Relaxed structures from a DFT study of the bcc W(110) / 12.3 Cl atoms per nm² / bcc W(110) junction

They can include metastable forms and reference structures, such as a clean host or a free molecule. Learned potentials proposed many of the starting structures, and made any amorphous part.

The stack (Cl7W78), relaxed in r2SCAN under constraints:
85
Lattice="7.7624 0 0 2.5875 7.3185 0 0 0 39" pbc="T T F"
W 3.881 0 6.5
W 1.294 0.915 6.5
W 6.469 1.83 6.5
W 3.881 2.744 6.5
W 1.294 3.659 6.5
W 6.469 4.574 6.5
W 3.881 5.489 6.5
W 9.056 6.404 6.5
W 0 0 8.741
W 5.175 0.915 8.741
W 2.587 1.83 8.741
W 7.762 2.744 8.741
W 5.175 3.659 8.741
W 2.587 4.574 8.741
W 7.762 5.489 8.741
W 5.175 6.404 8.741
W 3.875 0.003 10.986
W 1.291 0.903 10.986
W 6.466 1.82 10.99
W 3.88 2.749 10.976
W 1.297 3.657 10.982
W 6.475 4.588 10.975
W 3.885 5.494 10.999
W 9.068 6.4 10.981
W 5.192 0.905 13.208
W 2.593 1.821 13.228
W 7.775 2.765 13.156
W 5.15 3.638 13.181
W 2.574 4.589 13.244
W 7.759 5.487 13.212
W 7.755 0.003 13.275
W 5.199 6.392 13.264
W 6.522 1.875 15.347
W 3.898 2.762 15.323
W 6.452 4.524 15.323
W 1.206 1.05 15.373
W 4.02 5.413 15.42
W 1.316 3.604 15.454
Cl 4.991 1.302 17.083
Cl 7.779 5.005 17.213
Cl 2.973 3.971 17.339
Cl 4.265 7.015 17.297
Cl 1.381 1.96 20
Cl 5.597 4.039 19.983
Cl 8.986 7.312 19.995
W 7.321 1.602 21.816
W 2.233 0.64 21.917
W 2.078 3.467 21.931
W 4.699 5.318 21.9
W 2.171 6.083 21.915
W 7.318 7.169 21.928
W 4.75 2.55 21.963
W 7.295 4.356 21.96
W 6.023 0.693 24.094
W 3.436 1.599 24.11
W 8.621 2.531 24.095
W 6.035 3.429 24.088
W 3.448 4.362 24.114
W 8.626 5.271 24.109
W 6.019 6.18 24.112
W 3.433 7.109 24.073
W 2.145 0.691 26.342
W 7.325 1.605 26.336
W 4.738 2.517 26.347
W 2.149 3.437 26.345
W 7.325 4.347 26.348
W 4.742 5.261 26.334
W 9.913 6.183 26.342
W 7.325 7.095 26.345
W 6.031 0.688 28.587
W 3.444 1.603 28.587
W 8.619 2.518 28.587
W 6.031 3.433 28.587
W 3.444 4.347 28.587
W 8.619 5.262 28.587
W 6.031 6.177 28.587
W 3.444 7.092 28.587
W 2.15 0.688 30.828
W 7.325 1.603 30.828
W 4.738 2.518 30.828
W 2.15 3.433 30.828
W 7.325 4.347 30.828
W 4.738 5.262 30.828
W 9.912 6.177 30.828
W 7.325 7.092 30.828

The stack (Cl7W77), relaxed in r2SCAN under constraints:
84
Lattice="7.7624 0 0 2.5875 7.3185 0 0 0 39" pbc="T T F"
W 3.881 0 6.5
W 1.294 0.915 6.5
W 6.469 1.83 6.5
W 3.881 2.744 6.5
W 1.294 3.659 6.5
W 6.469 4.574 6.5
W 3.881 5.489 6.5
W 9.056 6.404 6.5
W 0 0 8.741
W 5.175 0.915 8.741
W 2.587 1.83 8.741
W 7.762 2.744 8.741
W 5.175 3.659 8.741
W 2.587 4.574 8.741
W 7.762 5.489 8.741
W 5.175 6.404 8.741
W 3.887 0.006 10.984
W 1.289 0.913 10.992
W 6.471 1.826 10.991
W 3.878 2.746 10.981
W 9.049 3.655 10.984
W 6.47 4.579 10.98
W 3.88 5.49 10.99
W 9.06 6.408 10.991
W 5.162 0.911 13.245
W 2.574 1.828 13.2
W 7.769 2.759 13.242
W 5.193 3.635 13.225
W 2.6 4.604 13.203
W 7.769 5.502 13.201
W 5.145 6.398 13.202
W 7.744 0.025 13.299
W 3.837 0.003 15.373
W 3.81 2.763 15.352
W 9.066 3.709 15.372
W 6.481 4.649 15.358
W 3.912 5.449 15.38
W 1.352 0.922 15.48
W 9.027 6.35 15.493
Cl 8.218 2.499 17.25
Cl 4.969 3.945 17.243
Cl 5.242 0.393 17.269
Cl 3.032 6.694 17.295
Cl 2.09 4.326 20.05
Cl 5.68 6.233 20.228
Cl 6.233 2.443 20.256
W 2.016 0.276 22.022
W 7.302 1.052 22.026
W 4.644 1.981 22.018
W 2.175 2.843 21.981
W 9.729 5.804 21.981
W 7.26 6.666 22.012
W 3.375 3.848 24.096
W 8.527 4.795 24.094
W 5.973 0.227 24.185
W 3.342 1.097 24.186
W 0.768 2.054 24.162
W 5.931 2.957 24.165
W 5.972 5.687 24.161
W 3.373 6.589 24.161
W 2.069 0.206 26.397
W 7.247 1.118 26.397
W 4.661 2.043 26.387
W 2.073 2.958 26.382
W 7.251 3.864 26.393
W 4.653 4.779 26.393
W 2.068 5.685 26.382
W 7.242 6.6 26.387
W 5.952 0.205 28.633
W 3.364 1.119 28.633
W 0.777 2.034 28.633
W 5.952 2.949 28.633
W 3.364 3.864 28.633
W 8.539 4.779 28.633
W 5.952 5.693 28.633
W 3.364 6.608 28.633
W 2.071 0.205 30.874
W 7.245 1.119 30.874
W 4.658 2.034 30.874
W 2.071 2.949 30.874
W 7.245 3.864 30.874
W 4.658 4.779 30.874
W 2.071 5.693 30.874
W 7.245 6.608 30.874

One of the parted halves (Cl3W40), relaxed in r2SCAN with the first 16 atoms held:
43
Lattice="7.7624 0 0 2.5875 7.3185 0 0 0 39" pbc="T T F"
W 3.881 0 6.5
W 1.294 0.915 6.5
W 6.469 1.83 6.5
W 3.881 2.744 6.5
W 1.294 3.659 6.5
W 6.469 4.574 6.5
W 3.881 5.489 6.5
W 9.056 6.404 6.5
W 0 0 8.741
W 5.175 0.915 8.741
W 2.587 1.83 8.741
W 7.762 2.744 8.741
W 5.175 3.659 8.741
W 2.587 4.574 8.741
W 7.762 5.489 8.741
W 5.175 6.404 8.741
W 1.291 0.917 10.994
W 6.469 1.831 10.981
W 3.882 2.741 10.983
W 9.055 3.661 10.982
W 6.468 4.573 10.992
W 3.886 5.487 10.987
W 9.056 6.401 10.983
W 6.469 7.314 10.987
W 5.167 0.907 13.222
W 2.583 1.816 13.216
W 7.759 2.75 13.241
W 5.174 3.648 13.234
W 2.596 4.579 13.219
W 7.771 5.485 13.236
W 2.6 7.317 13.217
W 5.186 6.388 13.257
W 3.861 0.094 15.416
W 1.332 0.86 15.429
W 6.498 1.824 15.367
W 3.955 2.712 15.399
W 9.042 3.626 15.364
W 3.798 5.539 15.413
W 9.063 6.329 15.4
W 6.471 4.575 15.515
Cl 4.643 4.229 17.339
Cl 7.405 6.178 17.341
Cl 8.192 2.13 17.352

One of the parted halves (Cl4W40), relaxed in r2SCAN with the first 16 atoms held:
44
Lattice="7.7624 0 0 2.5875 7.3185 0 0 0 39" pbc="T T F"
W 4.502 0.696 28.828
W 1.915 1.611 28.828
W 7.09 2.526 28.828
W 4.502 3.441 28.828
W 1.915 4.355 28.828
W 7.09 5.27 28.828
W 4.502 6.185 28.828
W 9.677 7.1 28.828
W 0.621 0.696 31.068
W 5.796 1.611 31.068
W 3.209 2.526 31.068
W 8.384 3.441 31.068
W 5.796 4.355 31.068
W 3.209 5.27 31.068
W 8.384 6.185 31.068
W 5.796 7.1 31.068
Cl 3.987 1.426 20.167
Cl 7.608 1.793 20.162
Cl 9.166 5.079 20.17
Cl 5.022 5.46 20.166
W 5.798 1.612 22.078
W 8.381 3.44 22.077
W 3.21 5.272 22.079
W 5.797 7.099 22.077
W 0.634 0.679 22.226
W 3.198 2.544 22.227
W 5.809 4.336 22.225
W 8.372 6.205 22.225
W 4.497 0.704 24.347
W 1.915 1.611 24.331
W 7.095 2.519 24.348
W 4.503 3.441 24.331
W 1.91 4.362 24.346
W 7.09 5.271 24.33
W 4.508 6.18 24.348
W 9.677 7.1 24.331
W 0.621 0.697 26.595
W 5.796 1.611 26.57
W 3.209 2.526 26.595
W 8.384 3.441 26.57
W 5.796 4.356 26.595
W 3.209 5.271 26.569
W 8.384 6.185 26.595
W 5.796 7.1 26.57

One of the parted halves (Cl4W40), relaxed in r2SCAN with the first 16 atoms held:
44
Lattice="7.7624 0 0 2.5875 7.3185 0 0 0 39" pbc="T T F"
W 3.881 0 6.5
W 1.294 0.915 6.5
W 6.469 1.83 6.5
W 3.881 2.744 6.5
W 1.294 3.659 6.5
W 6.469 4.574 6.5
W 3.881 5.489 6.5
W 9.056 6.404 6.5
W 0 0 8.741
W 5.175 0.915 8.741
W 2.587 1.83 8.741
W 7.762 2.744 8.741
W 5.175 3.659 8.741
W 2.587 4.574 8.741
W 7.762 5.489 8.741
W 5.175 6.404 8.741
W 3.881 0 10.974
W 1.294 0.915 10.999
W 6.469 1.829 10.973
W 3.881 2.744 10.999
W 1.294 3.659 10.973
W 6.468 4.574 10.999
W 3.881 5.488 10.973
W 9.056 6.403 10.999
W 7.757 0.006 13.219
W 5.174 0.915 13.238
W 2.592 1.823 13.222
W 7.762 2.744 13.237
W 5.169 3.666 13.22
W 2.587 4.574 13.238
W 7.767 5.482 13.222
W 5.174 6.404 13.238
W 6.456 1.849 15.344
W 1.305 3.642 15.343
W 3.868 5.508 15.344
W 6.479 7.3 15.342
W 1.29 0.912 15.489
W 3.884 2.746 15.492
W 6.466 4.572 15.489
W 9.06 6.406 15.492
Cl 7.241 0.731 17.407
Cl 3.1 1.108 17.396
Cl 4.655 4.391 17.406
Cl 8.274 4.766 17.398

One of the parted halves (Cl3W40), relaxed in r2SCAN with the first 16 atoms held:
43
Lattice="7.7624 0 0 2.5875 7.3185 0 0 0 39" pbc="T T F"
W 4.502 0.696 28.828
W 1.915 1.611 28.828
W 7.09 2.526 28.828
W 4.502 3.441 28.828
W 1.915 4.355 28.828
W 7.09 5.27 28.828
W 4.502 6.185 28.828
W 9.677 7.1 28.828
W 0.621 0.696 31.068
W 5.796 1.611 31.068
W 3.209 2.526 31.068
W 8.384 3.441 31.068
W 5.796 4.355 31.068
W 3.209 5.27 31.068
W 8.384 6.185 31.068
W 5.796 7.1 31.068
Cl 2.272 0.922 20.225
Cl 5.031 2.873 20.232
Cl 9.245 4.971 20.217
W 3.203 2.523 22.054
W 8.344 6.24 22.14
W 0.613 0.772 22.168
W 5.879 1.562 22.156
W 8.396 3.474 22.205
W 5.722 4.39 22.169
W 3.177 5.277 22.201
W 5.814 7.007 22.152
W 4.491 0.713 24.311
W 1.906 1.615 24.333
W 7.081 2.522 24.349
W 4.503 3.453 24.334
W 1.918 4.351 24.327
W 4.509 6.193 24.347
W 7.093 5.284 24.352
W 9.664 7.101 24.351
W 0.621 0.699 26.585
W 5.791 1.613 26.581
W 3.208 2.527 26.576
W 8.384 3.44 26.587
W 5.795 4.359 26.585
W 3.208 5.269 26.587
W 8.386 6.183 26.574
W 5.795 7.105 26.582

One of the parted halves (Cl5W40), relaxed in r2SCAN with the first 16 atoms held:
45
Lattice="7.7624 0 0 2.5875 7.3185 0 0 0 39" pbc="T T F"
W 3.881 0 6.5
W 1.294 0.915 6.5
W 6.469 1.83 6.5
W 3.881 2.744 6.5
W 1.294 3.659 6.5
W 6.469 4.574 6.5
W 3.881 5.489 6.5
W 9.056 6.404 6.5
W 0 0 8.741
W 5.175 0.915 8.741
W 2.587 1.83 8.741
W 7.762 2.744 8.741
W 5.175 3.659 8.741
W 2.587 4.574 8.741
W 7.762 5.489 8.741
W 5.175 6.404 8.741
W 3.88 0.002 10.997
W 1.293 0.914 10.98
W 6.472 1.832 10.991
W 3.875 2.744 10.972
W 9.055 3.659 10.991
W 6.466 4.575 10.985
W 3.881 5.491 10.995
W 9.057 6.407 10.971
W 7.756 0.011 13.238
W 5.168 0.924 13.195
W 2.576 1.839 13.237
W 7.77 2.736 13.243
W 5.183 3.663 13.235
W 2.584 4.587 13.195
W 7.757 5.481 13.233
W 5.16 6.427 13.254
W 3.904 0.102 15.422
W 3.867 2.708 15.354
W 6.475 4.569 15.358
W 3.772 5.496 15.431
W 9.097 6.404 15.357
W 1.305 0.905 15.528
W 6.403 1.837 15.467
W 9.065 3.721 15.469
Cl 5.558 5.867 17.204
Cl 7.337 3.342 17.297
Cl 5.742 0.23 17.388
Cl 3.047 3.821 17.385
Cl 1.285 0.937 17.891

One of the parted halves (Cl3W40), relaxed in r2SCAN with the first 16 atoms held:
43
Lattice="7.7624 0 0 2.5875 7.3185 0 0 0 39" pbc="T T F"
W 3.881 0 6.5
W 1.294 0.915 6.5
W 6.469 1.83 6.5
W 3.881 2.744 6.5
W 1.294 3.659 6.5
W 6.469 4.574 6.5
W 3.881 5.489 6.5
W 9.056 6.404 6.5
W 0 0 8.741
W 5.175 0.915 8.741
W 2.587 1.83 8.741
W 7.762 2.744 8.741
W 5.175 3.659 8.741
W 2.587 4.574 8.741
W 7.762 5.489 8.741
W 5.175 6.404 8.741
W 1.293 0.92 10.987
W 6.468 1.832 10.984
W 3.876 2.746 10.987
W 1.293 3.661 10.992
W 6.469 4.573 10.982
W 3.88 5.492 10.984
W 9.055 6.403 10.981
W 6.471 7.316 10.995
W 0.007 0.007 13.222
W 5.162 0.916 13.217
W 7.753 2.748 13.236
W 5.165 3.655 13.22
W 2.588 4.586 13.235
W 7.765 5.484 13.241
W 5.178 6.417 13.217
W 2.576 1.846 13.257
W 3.841 0.054 15.429
W 1.312 0.82 15.417
W 6.46 1.906 15.4
W 3.964 2.694 15.413
W 6.481 4.606 15.365
W 3.806 5.522 15.399
W 9.025 6.409 15.368
W 9.051 3.657 15.516
Cl 8.119 2.054 17.343
Cl 3.117 4.005 17.338
Cl 7.332 6.101 17.352

One of the parted halves (Cl4W40), relaxed in r2SCAN with the first 16 atoms held:
44
Lattice="7.7624 0 0 2.5875 7.3185 0 0 0 39" pbc="T T F"
W 4.502 0.696 28.828
W 1.915 1.611 28.828
W 7.09 2.526 28.828
W 4.502 3.441 28.828
W 1.915 4.355 28.828
W 7.09 5.27 28.828
W 4.502 6.185 28.828
W 9.677 7.1 28.828
W 0.621 0.696 31.068
W 5.796 1.611 31.068
W 3.209 2.526 31.068
W 8.384 3.441 31.068
W 5.796 4.355 31.068
W 3.209 5.27 31.068
W 8.384 6.185 31.068
W 5.796 7.1 31.068
Cl 6.572 3.255 20.164
Cl 2.43 3.631 20.169
Cl 3.984 6.916 20.163
Cl 7.604 7.289 20.168
W 5.798 1.613 22.076
W 8.382 3.44 22.079
W 3.211 5.272 22.076
W 5.794 7.099 22.079
W 0.609 0.715 22.225
W 3.221 2.508 22.226
W 5.784 4.375 22.225
W 8.396 6.167 22.226
W 4.508 0.69 24.347
W 1.915 1.611 24.331
W 7.085 2.532 24.348
W 4.503 3.441 24.33
W 1.92 4.349 24.346
W 7.09 5.27 24.331
W 4.497 6.192 24.348
W 9.678 7.1 24.33
W 0.621 0.696 26.595
W 5.796 1.611 26.57
W 3.209 2.526 26.595
W 8.384 3.441 26.569
W 5.796 4.355 26.595
W 3.209 5.27 26.57
W 8.384 6.185 26.595
W 5.796 7.1 26.569

One of the parted halves (Cl4W40), relaxed in r2SCAN with the first 16 atoms held:
44
Lattice="7.7624 0 0 2.5875 7.3185 0 0 0 39" pbc="T T F"
W 3.881 0 6.5
W 1.294 0.915 6.5
W 6.469 1.83 6.5
W 3.881 2.744 6.5
W 1.294 3.659 6.5
W 6.469 4.574 6.5
W 3.881 5.489 6.5
W 9.056 6.404 6.5
W 0 0 8.741
W 5.175 0.915 8.741
W 2.587 1.83 8.741
W 7.762 2.744 8.741
W 5.175 3.659 8.741
W 2.587 4.574 8.741
W 7.762 5.489 8.741
W 5.175 6.404 8.741
W 3.881 0 10.974
W 1.294 0.915 10.999
W 6.468 1.83 10.973
W 3.881 2.744 10.999
W 1.294 3.659 10.974
W 6.469 4.574 10.999
W 3.881 5.489 10.973
W 9.056 6.403 10.999
W 5.175 0.914 13.238
W 2.582 1.836 13.222
W 7.762 2.744 13.238
W 5.18 3.653 13.22
W 2.587 4.573 13.237
W 7.757 5.495 13.222
W 5.175 6.403 13.238
W 2.593 7.312 13.219
W 3.87 0.017 15.341
W 6.481 1.809 15.345
W 9.044 3.676 15.341
W 3.894 5.469 15.345
W 1.289 0.912 15.492
W 3.884 2.747 15.489
W 6.464 4.571 15.492
W 9.059 6.407 15.49
Cl 2.076 2.552 17.397
Cl 5.697 2.926 17.408
Cl 7.25 6.211 17.397
Cl 3.111 6.584 17.408

One of the parted halves (Cl3W40), relaxed in r2SCAN with the first 16 atoms held:
43
Lattice="7.7624 0 0 2.5875 7.3185 0 0 0 39" pbc="T T F"
W 4.502 0.696 28.828
W 1.915 1.611 28.828
W 7.09 2.526 28.828
W 4.502 3.441 28.828
W 1.915 4.355 28.828
W 7.09 5.27 28.828
W 4.502 6.185 28.828
W 9.677 7.1 28.828
W 0.621 0.696 31.068
W 5.796 1.611 31.068
W 3.209 2.526 31.068
W 8.384 3.441 31.068
W 5.796 4.355 31.068
W 3.209 5.27 31.068
W 8.384 6.185 31.068
W 5.796 7.1 31.068
Cl 4.858 2.754 20.229
Cl 7.619 4.701 20.23
Cl 4.073 6.802 20.216
W 0.583 0.753 22.14
W 5.793 4.356 22.055
W 5.815 1.517 22.153
W 3.199 2.602 22.169
W 8.466 3.392 22.156
W 3.222 5.305 22.204
W 8.309 6.218 22.17
W 5.765 7.105 22.202
W 4.509 0.704 24.347
W 7.078 2.542 24.312
W 4.493 3.445 24.333
W 1.905 4.352 24.349
W 7.091 5.282 24.335
W 4.505 6.18 24.328
W 1.902 1.613 24.351
W 9.681 7.114 24.352
W 0.624 0.695 26.574
W 5.795 1.616 26.582
W 3.208 2.529 26.585
W 8.378 3.442 26.582
W 5.796 4.357 26.576
W 3.209 5.269 26.586
W 8.382 6.188 26.585
W 5.796 7.099 26.587

One of the parted halves (Cl5W40), relaxed in r2SCAN with the first 16 atoms held:
45
Lattice="7.7624 0 0 2.5875 7.3185 0 0 0 39" pbc="T T F"
W 3.881 0 6.5
W 1.294 0.915 6.5
W 6.469 1.83 6.5
W 3.881 2.744 6.5
W 1.294 3.659 6.5
W 6.469 4.574 6.5
W 3.881 5.489 6.5
W 9.056 6.404 6.5
W 0 0 8.741
W 5.175 0.915 8.741
W 2.587 1.83 8.741
W 7.762 2.744 8.741
W 5.175 3.659 8.741
W 2.587 4.574 8.741
W 7.762 5.489 8.741
W 5.175 6.404 8.741
W 3.879 0.002 10.986
W 1.294 0.918 10.995
W 6.469 1.834 10.971
W 3.88 2.747 10.997
W 9.055 3.659 10.98
W 6.471 4.577 10.992
W 3.875 5.489 10.972
W 9.055 6.404 10.991
W 7.758 0.013 13.195
W 5.169 0.908 13.234
W 7.755 2.756 13.238
W 5.167 3.669 13.195
W 2.576 4.584 13.237
W 7.77 5.481 13.244
W 5.182 6.409 13.235
W 2.572 1.854 13.255
W 1.182 0.923 15.431
W 6.508 1.831 15.357
W 3.902 2.848 15.422
W 3.866 5.454 15.354
W 6.475 7.314 15.359
W 1.304 3.649 15.525
W 6.402 4.584 15.468
W 9.063 6.467 15.469
Cl 2.969 1.294 17.204
Cl 7.336 6.089 17.298
Cl 5.742 2.977 17.388
Cl 3.044 6.566 17.386
Cl 9.045 3.682 17.888

One of the parted halves (Cl2W40), relaxed in r2SCAN with the first 16 atoms held:
42
Lattice="7.7624 0 0 2.5875 7.3185 0 0 0 39" pbc="T T F"
W 4.502 0.696 28.828
W 1.915 1.611 28.828
W 7.09 2.526 28.828
W 4.502 3.441 28.828
W 1.915 4.355 28.828
W 7.09 5.27 28.828
W 4.502 6.185 28.828
W 9.677 7.1 28.828
W 0.621 0.696 31.068
W 5.796 1.611 31.068
W 3.209 2.526 31.068
W 8.384 3.441 31.068
W 5.796 4.355 31.068
W 3.209 5.27 31.068
W 8.384 6.185 31.068
W 5.796 7.1 31.068
Cl 4.847 2.785 20.243
Cl 7.595 4.721 20.242
W 5.757 4.41 22.049
W 0.602 0.722 22.191
W 5.818 1.533 22.155
W 3.179 2.572 22.152
W 8.452 3.394 22.157
W 3.205 5.33 22.211
W 8.345 6.229 22.151
W 5.745 7.127 22.211
W 4.5 0.703 24.333
W 7.074 2.549 24.312
W 4.494 3.443 24.329
W 1.909 4.361 24.335
W 7.092 5.281 24.331
W 4.508 6.179 24.332
W 1.898 1.618 24.362
W 9.677 7.117 24.361
W 0.623 0.696 26.578
W 5.794 1.616 26.584
W 3.209 2.528 26.581
W 8.38 3.444 26.584
W 5.796 4.358 26.573
W 3.209 5.269 26.591
W 8.382 6.187 26.58
W 5.797 7.1 26.591
